Relaxed crystal structures

HoPd3S4 (Pm-3n), relaxed in r2SCAN:
{"group": "Pm-3n", "cell": {"a": 6.657}, "sites": [["Ho", "2a", 0, 0, 0], ["Pd", "6c", 0.25, 0, 0.5], ["S", "8e", 0.25, 0.25, 0.25]]}

Pd3ThS4 (Pm-3n), relaxed in r2SCAN:
{"group": "Pm-3n", "cell": {"a": 6.73}, "sites": [["Th", "2a", 0, 0, 0], ["Pd", "6c", 0.25, 0, 0.5], ["S", "8e", 0.25, 0.25, 0.25]]}

LaPd6ThS8 (Pm-3), relaxed in r2SCAN:
{"group": "Pm-3", "cell": {"a": 6.754}, "sites": [["La", "1a", 0, 0, 0], ["Th", "1b", 0.5, 0.5, 0.5], ["Pd", "6f", 0.2553, 0, 0.5], ["S", "8i", 0.2533, 0.2533, 0.2533]]}

LaPd6ThSe4S4 (P2/m), relaxed in r2SCAN:
{"group": "P2/m", "cell": {"a": 6.906, "b": 6.914, "c": 6.899, "beta": 93.91}, "sites": [["La", "1a", 0, 0, 0], ["Th", "1h", 0.5, 0.5, 0.5], ["Pd", "2m", 0.2676, 0, 0.4751], ["Pd", "2j", 0.5, 0.2595, 0], ["Pd", "2n", 0.028, 0.5, 0.248], ["S", "4o", 0.2696, 0.2532, 0.239], ["Se", "4o", 0.2372, 0.2535, 0.7324]]}

LaCuPd2S4 (P42/mmc), relaxed in r2SCAN:
{"group": "P4_2/mmc", "cell": {"a": 6.793, "c": 6.679}, "sites": [["La", "2c", 0, 0.5, 0], ["Cu", "2e", 0, 0, 0.25], ["Pd", "4k", 0.258, 0.5, 0.5], ["S", "8n", 0.2492, 0.2492, 0.25]]}

CePd3S4 (Pm-3n), relaxed in r2SCAN:
{"group": "Pm-3n", "cell": {"a": 6.727}, "sites": [["Ce", "2a", 0, 0, 0], ["Pd", "6c", 0.25, 0, 0.5], ["S", "8e", 0.25, 0.25, 0.25]]}
